Relaxed structures from a DFT study of the aqueous equilibrium [Pd(OH)(H2O)3]⁺ ⇌ [Pd(OH)2(H2O)2] + H⁺

They can include metastable forms and fragments. Learned potentials proposed many of the starting structures.

A dissolved species (7 H, 4 O and 1 Pd atoms, charge +1, singlet), relaxed in B3LYP-D4 in a continuum of water:
12
pbc="F F F"
Pd -0.059 0.192 -0.025
O -0.937 1.719 0.817
O 0.915 -1.375 -1.044
O -1.865 -0.794 -0.153
O 1.741 1.188 0.13
H -1.098 1.47 1.742
H 1.647 -1.762 -0.532
H 0.331 -2.12 -1.268
H -2.575 -0.269 0.261
H -1.863 -1.65 0.313
H 1.589 2.082 0.49
H 2.175 1.318 -0.733

A dissolved species (7 H, 4 O and 1 Pd atoms, charge +1, singlet), relaxed in B3LYP-D4 in a continuum of water:
12
pbc="F F F"
Pd -0.178 0.19 -0.106
O -0.8 -1.733 0.492
O 0.284 1.994 -0.688
O -0.616 0.926 1.77
O 0.179 -0.493 -2.019
H -0.4 1.876 1.808
H 1.225 2.117 -0.483
H 0.833 -1.214 -2.05
H -0.427 -2.45 -0.05
H -0.09 0.507 2.475
H -0.563 -1.95 1.41
H 0.554 0.228 -2.559

A dissolved species (7 H, 4 O and 1 Pd atoms, charge +1, singlet), relaxed in B3LYP-D4 in a continuum of water:
12
pbc="F F F"
Pd 0.028 -0.273 -0.034
O -1.911 -0.973 0.058
O 0.519 -1.599 1.312
O 1.992 0.342 -0.162
O -0.531 1.066 -1.564
H -2.021 -1.537 0.846
H -0.959 1.869 -1.219
H 0.575 -1.128 2.16
H 2.546 -0.165 0.46
H 0.229 1.384 -2.084
H 2.107 1.278 0.083
H -2.573 -0.263 0.145

A dissolved species (7 H, 4 O and 1 Pd atoms, charge +1, singlet), relaxed in B3LYP-D4 in a continuum of water:
12
pbc="F F F"
Pd 0.001 0.201 0.026
O -0.781 1.728 0.953
O 0.94 -1.351 -1.047
O -1.795 -0.809 -0.067
O 1.812 1.188 0.125
H -1.509 1.408 1.51
H 1.46 -1.941 -0.473
H 0.306 -1.929 -1.505
H -2.554 -0.282 0.243
H -1.794 -1.615 0.481
H 1.698 2.077 0.508
H 2.217 1.326 -0.751

A dissolved species (7 H, 4 O and 1 Pd atoms, charge +1, singlet), relaxed in B3LYP-D4 in a continuum of water:
12
pbc="F F F"
Pd -0.079 0.185 -0.027
O -0.988 1.697 0.808
O 0.907 -1.376 -1.046
O -1.879 -0.813 -0.158
O 1.709 1.2 0.131
H -0.997 1.52 1.763
H 1.707 -1.684 -0.586
H 0.357 -2.169 -1.174
H -2.582 -0.287 0.267
H -1.873 -1.671 0.304
H 1.547 2.11 0.442
H 2.171 1.288 -0.722

A dissolved species with 12 outer waters (31 H, 16 O and 1 Pd atoms, charge +1, singlet), relaxed in B3LYP-D4 in a continuum of water:
48
pbc="F F F"
Pd -0.021 1.674 0.597
O -1.692 2.352 -0.253
O 1.802 0.984 1.293
O -0.977 0.039 1.377
O 1.014 3.223 -0.304
H -2.466 1.961 0.19
H 1.725 0.336 2.054
H 2.15 0.463 0.516
H -1.966 0.084 1.187
H -0.625 -0.725 0.84
H 0.379 3.975 -0.473
H 1.235 2.852 -1.202
O 1.345 1.81 -2.577
H 0.421 1.493 -2.707
H 1.647 2.135 -3.439
O 4.504 -1.789 -1.437
H 5.336 -1.304 -1.324
H 4.448 -2.392 -0.651
O 2.292 -0.295 -0.992
H 3.127 -0.775 -1.23
H 2.119 0.391 -1.674
O -3.509 0.35 0.781
H -4.224 0.013 1.371
H -3.711 0.032 -0.131
O 0.225 -1.806 -0.155
H -0.242 -2.268 -0.866
H 0.953 -1.28 -0.585
O 4.23 -3.41 0.747
H 3.314 -3.334 1.11
H 4.341 -4.35 0.537
O -1.064 4.885 -0.615
H -1.24 5.155 -1.529
H -1.512 3.999 -0.505
O -1.265 0.745 -2.38
H -1.461 1.372 -1.625
H -0.863 -0.026 -1.947
O 1.704 -0.771 3.289
H 0.861 -0.712 3.764
H 1.676 -1.644 2.825
O 1.689 -3.053 1.764
H 1.263 -3.846 2.124
H 1.095 -2.729 1.041
O -5.455 -0.54 2.523
H -5.565 -1.504 2.526
H -6.339 -0.197 2.315
O -3.855 -0.317 -1.881
H -3.858 -1.265 -2.087
H -2.986 0.01 -2.203

A dissolved species with 12 outer waters (31 H, 16 O and 1 Pd atoms, charge +1, singlet), relaxed in B3LYP-D4 in a continuum of water:
48
pbc="F F F"
Pd -0.122 0.809 -0.93
O -0.68 2.642 -0.374
O 0.643 -1.064 -1.389
O -2.02 0.074 -0.734
O 1.784 1.568 -1.186
H -1.647 2.716 -0.327
H 1.118 -1.358 -0.551
H -0.043 -1.77 -1.601
H -2.632 0.725 -0.273
H -2.055 -0.768 -0.182
H 1.731 2.537 -1.433
H 2.252 1.071 -1.917
O 2.477 1.028 1.504
H 2.46 1.288 0.56
H 1.678 1.479 1.864
O -2.15 -2.176 0.623
H -1.491 -2.238 1.371
H -3.017 -2.386 1.001
O -3.419 1.808 0.65
H -3.051 1.487 1.514
H -4.38 1.693 0.706
O -2.692 -0.994 -3.242
H -3.646 -1.134 -3.333
H -2.585 -0.486 -2.409
O -0.238 -2.336 2.488
H 0.557 -2.051 1.967
H -0.298 -1.708 3.224
O 1.831 -1.559 0.913
H 2.108 -0.648 1.194
H 2.644 -2.119 0.925
O -2.067 0.808 2.791
H -1.243 1.337 2.647
H -1.842 -0.088 2.494
O -1.18 -2.909 -1.896
H -1.781 -2.385 -2.474
H -1.602 -2.86 -1.01
O 2.688 -0.116 -3.032
H 2.038 -0.726 -2.622
H 3.555 -0.517 -2.869
O 1.133 4.097 -1.629
H 1.545 4.733 -1.024
H 0.326 3.757 -1.152
O 0.114 2.358 2.168
H -0.18 2.57 1.233
H 0.177 3.208 2.629
O 4.037 -3.197 0.898
H 4.369 -3.391 1.789
H 4.796 -2.806 0.437

A dissolved species with 12 outer waters (31 H, 16 O and 1 Pd atoms, charge +1, singlet), relaxed in B3LYP-D4 in a continuum of water:
48
pbc="F F F"
Pd 0.374 0.349 -0.264
O -0.455 1.865 0.721
O 1.235 -1.257 -1.277
O -1.175 -0.895 0.16
O 2.057 1.481 -0.612
H -0.745 1.507 1.587
H 1.572 -1.843 -0.546
H 0.509 -1.762 -1.762
H -2.084 -0.463 0.154
H -1.002 -1.3 1.05
H 1.959 2.391 -0.205
H 2.275 1.607 -1.591
O 3.796 -0.142 0.916
H 3.263 0.491 0.384
H 3.99 0.325 1.743
O -3.95 0.275 2.67
H -4.26 -0.536 3.1
H -2.998 0.354 2.922
O -2.616 2.651 -0.595
H -1.784 2.416 -0.085
H -3.016 3.389 -0.113
O -3.167 -1.337 -2.395
H -3.889 -1.96 -2.569
H -3.409 -0.891 -1.556
O -0.66 -2.46 -2.659
H -1.56 -2.074 -2.511
H -0.749 -3.399 -2.437
O 2.644 1.704 -3.156
H 2.933 0.769 -3.318
H 3.431 2.25 -3.309
O 2.157 -2.298 1.026
H 2.667 -3.117 1.123
H 2.813 -1.554 1.095
O 1.38 3.727 0.62
H 0.606 3.117 0.816
H 1.831 3.861 1.467
O -3.567 0.168 -0.039
H -3.838 0.172 0.913
H -3.351 1.112 -0.255
O -0.166 -1.871 2.448
H 0.711 -2.077 2.038
H -0.472 -2.691 2.864
O -1.245 0.585 3.152
H -0.965 0.934 4.012
H -0.778 -0.275 3.046
O 3.146 -0.961 -3.286
H 2.529 -1.126 -2.537
H 4.021 -1.207 -2.952
